Relaxed structures: Al0.75Ga0.25As0.5625P0.4375/In0.25Al0.75As0.3125P0.6875 on In0.25Al0.75P(001)

Each layer is strained to the substrate's lattice, and an alloy is one quasirandom cell.

Bulk Al0.75Ga0.25As0.5625P0.4375, strained in its (001) plane (12 Al, 9 As, 4 Ga and 7 P atoms), relaxed in r2SCAN+rVV10:
32
Lattice="7.8758 0 0 0 7.8758 0 0 0 11.1419" pbc="T T T"
Ga 3.94 3.895 0.643
Al 7.872 3.883 0.643
Al 3.987 0.048 0.687
Al 7.828 0.052 0.692
As 1.976 0.019 2.075
P 5.901 0.023 2.078
As 1.972 3.919 2.079
As 5.903 3.917 2.083
Al 5.906 5.957 3.438
Al 5.862 1.92 3.493
Ga 2.012 1.966 3.539
Al 1.97 5.91 3.488
P 3.952 1.953 4.899
As 7.858 1.955 4.896
As 3.953 5.921 4.897
As 7.86 5.922 4.9
Ga 3.94 0.047 6.312
Ga 3.982 3.889 6.267
Al 7.828 3.929 6.303
Al 0 0.01 6.35
P 1.979 0.023 7.673
P 5.898 0.022 7.673
As 1.976 3.914 7.674
P 5.898 3.914 7.672
Al 5.898 5.906 8.97
Al 1.979 5.954 9.016
Al 1.975 1.921 9.097
Al 5.902 1.967 9.05
P 3.954 1.954 10.421
P 7.861 1.952 10.414
As 3.953 5.925 10.426
As 7.862 5.921 10.422

Bulk In0.25Al0.75As0.3125P0.6875, strained in its (001) plane (12 Al, 5 As, 4 In and 11 P atoms), relaxed in r2SCAN+rVV10:
32
Lattice="7.8758 0 0 0 7.8758 0 0 0 11.364" pbc="T T T"
In 0.101 0.014 0.677
Al 0.045 3.918 0.732
Al 3.839 7.854 0.729
Al 3.902 3.955 0.77
P 5.922 3.932 1.99
As 5.824 0.002 2.072
P 1.964 3.944 2.189
P 2.058 7.871 2.283
Al 1.985 1.988 3.603
In 5.899 2.032 3.628
In 5.905 5.842 3.622
Al 1.979 5.888 3.592
P 0.115 5.893 5.041
P 0.103 1.983 5.06
P 3.839 1.99 5.079
P 3.828 5.884 5.059
Al 3.893 3.945 6.409
Al 0.049 3.951 6.403
Al 0.007 7.863 6.363
Al 3.928 7.868 6.371
P 5.902 4.023 7.667
P 5.908 7.793 7.686
As 1.962 0.013 7.829
P 1.976 3.932 7.795
Al 5.884 5.894 9.116
Al 1.944 2.038 9.203
In 5.917 1.982 9.175
Al 1.981 5.847 9.167
As 7.871 5.79 10.537
P 0.101 2.086 10.63
As 3.928 5.892 10.627
As 3.825 1.981 10.721

A superlattice of the two layers (35 Al, 21 As, 6 Ga, 7 In and 27 P atoms), relaxed in r2SCAN:
96
Lattice="7.8758 0 0 0 7.8758 0 0 0 33.7622" pbc="T T T"
Al 0.003 0.013 0.707
Al 0.043 3.92 0.693
Ga 3.892 3.937 0.716
Al 3.943 7.874 0.694
P 5.902 0.007 2.041
As 1.981 0.001 2.138
As 5.908 3.927 2.081
As 1.964 3.932 2.179
Al 5.908 5.962 3.445
Al 5.865 1.911 3.473
Ga 2.016 1.955 3.584
Al 1.967 5.916 3.565
P 3.97 1.948 4.913
As 7.844 1.949 4.908
As 3.971 5.922 4.928
As 7.841 5.924 4.935
Ga 3.949 0.05 6.334
Ga 3.993 3.884 6.287
Al 7.821 3.922 6.32
Al 7.869 0.014 6.369
P 1.977 0.026 7.681
P 5.902 0.025 7.691
As 1.975 3.913 7.687
P 5.901 3.911 7.695
Al 5.902 5.911 8.98
Al 1.974 5.958 9.026
Al 1.969 1.918 9.11
Al 5.905 1.962 9.063
P 3.956 1.941 10.418
P 7.854 1.947 10.43
As 3.957 5.94 10.423
As 7.856 5.927 10.438
Ga 3.95 3.894 11.746
Al 3.992 0.05 11.847
Al 7.856 3.884 11.789
Al 7.813 0.054 11.86
As 1.973 0.026 13.217
As 1.99 3.922 13.162
As 5.878 3.916 13.223
P 5.892 0.026 13.272
Ga 2.026 1.999 14.644
Al 1.989 5.889 14.582
Al 5.874 5.934 14.61
Al 5.834 1.946 14.674
As 0.012 2.071 15.989
As 0.015 5.799 15.969
P 3.905 1.974 16.083
As 3.906 5.908 16.071
Al 3.844 0.044 17.466
Al 0.037 3.937 17.524
Al 3.903 3.899 17.486
In 0.098 7.871 17.493
P 5.901 3.931 18.748
As 5.803 0.007 18.845
P 1.981 3.927 18.935
P 2.082 0.014 19.044
Al 1.998 5.887 20.328
Al 1.987 1.992 20.369
In 5.899 2.036 20.392
In 5.88 5.84 20.378
P 0.104 1.985 21.815
P 3.84 1.993 21.84
P 0.117 5.893 21.766
P 3.818 5.883 21.823
Al 0.051 3.958 23.143
Al 0.01 7.858 23.101
Al 3.927 7.869 23.124
Al 3.893 3.945 23.165
P 5.907 4.025 24.409
P 5.913 7.792 24.426
P 1.973 3.933 24.539
As 1.959 0.013 24.572
Al 1.943 2.039 25.942
In 5.921 1.982 25.916
Al 1.982 5.847 25.905
Al 5.888 5.894 25.854
As 7.874 5.789 27.271
P 0.104 2.087 27.37
As 3.93 5.89 27.357
As 3.826 1.982 27.457
In 0.11 0.011 28.771
Al 0.049 3.921 28.829
Al 3.842 7.849 28.819
Al 3.904 3.959 28.867
P 5.925 3.935 30.08
As 5.828 7.873 30.153
P 1.967 3.951 30.287
P 2.066 7.86 30.374
Al 1.992 1.983 31.674
In 5.896 2.026 31.703
In 5.916 5.845 31.709
Al 1.98 5.89 31.702
P 0.11 1.967 33.117
P 3.838 1.985 33.148
P 3.847 5.888 33.147
P 0.11 5.903 33.153
